Relaxed crystal structures

Cu3Au5 (P4/mmm), relaxed in r2SCAN:
{"group": "P4/mmm", "cell": {"a": 2.848, "c": 15.102}, "sites": [["Cu", "1a", 0, 0, 0], ["Cu", "2h", 0.5, 0.5, 0.3808], ["Au", "1b", 0, 0, 0.5], ["Au", "2g", 0, 0, 0.2634], ["Au", "2h", 0.5, 0.5, 0.1176]]}

Y2Te5 (Cmcm), relaxed in PBEsol:
{"group": "Cmcm", "cell": {"a": 4.324, "b": 43.022, "c": 4.311}, "sites": [["Y", "4c", 0, 0.099, 0.25], ["Y", "4c", 0, 0.3068, 0.25], ["Te", "4c", 0, 0.1731, 0.25], ["Te", "4c", 0, 0.379, 0.25], ["Te", "4c", 0, 0.5429, 0.25], ["Te", "4c", 0, 0.7502, 0.25], ["Te", "4c", 0, 0.9572, 0.25]]}
